Relaxed surfaces of SrO (Fm-3m)

Miller indices refer to the conventional cell with roughly a = 5.2 Å. A slab's termination, or an adsorbate's site, needn't be the most stable one. Unless it was free, the lattice is the bulk crystal's, which may come from another functional.

A (100) slab (4 O and 4 Sr atoms), relaxed in r2SCAN:
8
Lattice="3.6486 0 0 0 3.6486 0 0 0 23.1398" pbc="T T F"
Sr 1.824 1.824 7.728
O 0 0 7.793
O 1.824 1.824 10.241
Sr 0 0 10.278
O 0 0 12.898
Sr 1.824 1.824 12.862
O 1.824 1.824 15.347
Sr 0 0 15.412

A (100) slab with H added as an adsorbate (1 H, 16 O and 16 Sr atoms, net moment 0.9 μB), relaxed in r2SCAN with the first 16 atoms held:
33
Lattice="7.2971 0 0 0 7.2971 0 0 0 23.1398" pbc="T T F"
O 0 0 6.543
O 3.649 0 6.543
Sr 1.824 1.824 6.478
Sr 5.473 1.824 6.478
O 0 3.649 6.543
O 3.649 3.649 6.543
Sr 1.824 5.473 6.478
Sr 5.473 5.473 6.478
Sr 0 0 9.028
Sr 3.649 0 9.028
O 1.824 1.824 8.991
O 5.473 1.824 8.991
Sr 0 3.649 9.028
Sr 3.649 3.649 9.028
O 1.824 5.473 8.991
O 5.473 5.473 8.991
Sr 1.825 1.824 11.579
Sr 5.473 1.824 11.618
Sr 1.825 5.473 11.618
Sr 5.473 5.473 11.562
O 3.657 3.656 11.66
O 7.29 3.656 11.66
O 3.656 7.29 11.66
O 7.29 7.29 11.66
O 1.825 1.825 14.074
O 5.473 1.825 14.055
O 1.825 5.473 14.055
O 5.475 5.474 14.09
Sr 0.058 0.058 14.217
Sr 3.592 0.058 14.217
Sr 0.058 3.591 14.217
Sr 3.592 3.591 14.217
H 5.473 5.473 15.085

A (100) slab (16 O and 16 Sr atoms), relaxed in HSE06+D4 with the first 16 atoms held:
32
Lattice="7.2971 0 0 0 7.2971 0 0 0 23.1398" pbc="T T F"
O 0 0 6.543
O 3.649 0 6.543
Sr 1.824 1.824 6.478
Sr 5.473 1.824 6.478
O 0 3.649 6.543
O 3.649 3.649 6.543
Sr 1.824 5.473 6.478
Sr 5.473 5.473 6.478
Sr 0 0 9.028
Sr 3.649 0 9.028
O 1.824 1.824 8.991
O 5.473 1.824 8.991
Sr 0 3.649 9.028
Sr 3.649 3.649 9.028
O 1.824 5.473 8.991
O 5.473 5.473 8.991
O 0 0 11.614
O 3.649 0 11.614
Sr 1.824 1.824 11.579
Sr 5.473 1.824 11.579
O 0 3.649 11.614
O 3.649 3.649 11.614
Sr 1.824 5.473 11.579
Sr 5.473 5.473 11.579
O 1.824 1.824 14.048
O 5.473 1.824 14.048
O 1.824 5.473 14.048
O 5.473 5.473 14.048
Sr 0 0 14.105
Sr 3.649 0 14.105
Sr 0 3.649 14.105
Sr 3.649 3.649 14.105

A (100) slab with H added as an adsorbate (1 H, 16 O and 16 Sr atoms, net moment 1 μB), relaxed in HSE06+D4 with the first 16 atoms held:
33
Lattice="7.2971 0 0 0 7.2971 0 0 0 23.1398" pbc="T T F"
O 0 0 6.543
O 3.649 0 6.543
Sr 1.824 1.824 6.478
Sr 5.473 1.824 6.478
O 0 3.649 6.543
O 3.649 3.649 6.543
Sr 1.824 5.473 6.478
Sr 5.473 5.473 6.478
Sr 0 0 9.028
Sr 3.649 0 9.028
O 1.824 1.824 8.991
O 5.473 1.824 8.991
Sr 0 3.649 9.028
Sr 3.649 3.649 9.028
O 1.824 5.473 8.991
O 5.473 5.473 8.991
Sr 1.824 1.824 11.547
Sr 5.473 5.473 11.533
Sr 5.473 1.824 11.589
O 3.656 3.656 11.635
O 7.29 3.656 11.635
Sr 1.824 5.473 11.589
O 3.656 7.29 11.635
O 7.29 7.29 11.635
O 1.824 1.824 14.027
O 5.473 1.824 14.011
O 1.825 5.473 14.011
O 5.473 5.473 14.034
Sr 0.061 0.061 14.163
Sr 3.588 0.061 14.163
Sr 0.061 3.588 14.163
Sr 3.588 3.588 14.164
H 5.472 5.473 15.018

A (100) slab with H added as an adsorbate (1 H, 16 O and 16 Sr atoms), relaxed in HSE06+D4 with the first 16 atoms held:
33
Lattice="7.2971 0 0 0 7.2971 0 0 0 23.1398" pbc="T T F"
O 0 0 6.543
O 3.649 0 6.543
Sr 1.824 1.824 6.478
Sr 5.473 1.824 6.478
O 0 3.649 6.543
O 3.649 3.649 6.543
Sr 1.824 5.473 6.478
Sr 5.473 5.473 6.478
Sr 0 0 9.028
Sr 3.649 0 9.028
O 1.824 1.824 8.991
O 5.473 1.824 8.991
Sr 0 3.649 9.028
Sr 3.649 3.649 9.028
O 1.824 5.473 8.991
O 5.473 5.473 8.991
Sr 1.824 1.824 11.534
Sr 5.472 5.473 11.543
Sr 5.473 1.824 11.588
O 3.659 3.659 11.65
O 7.287 3.659 11.649
Sr 1.825 5.473 11.588
O 3.659 7.287 11.649
O 7.286 7.286 11.649
O 1.825 1.825 14.008
O 5.472 1.824 14.009
O 1.824 5.473 14.009
O 5.474 5.473 14.124
Sr 0.069 0.069 14.156
Sr 3.58 0.068 14.156
Sr 0.068 3.579 14.156
Sr 3.58 3.58 14.156
H 5.473 5.473 15.101
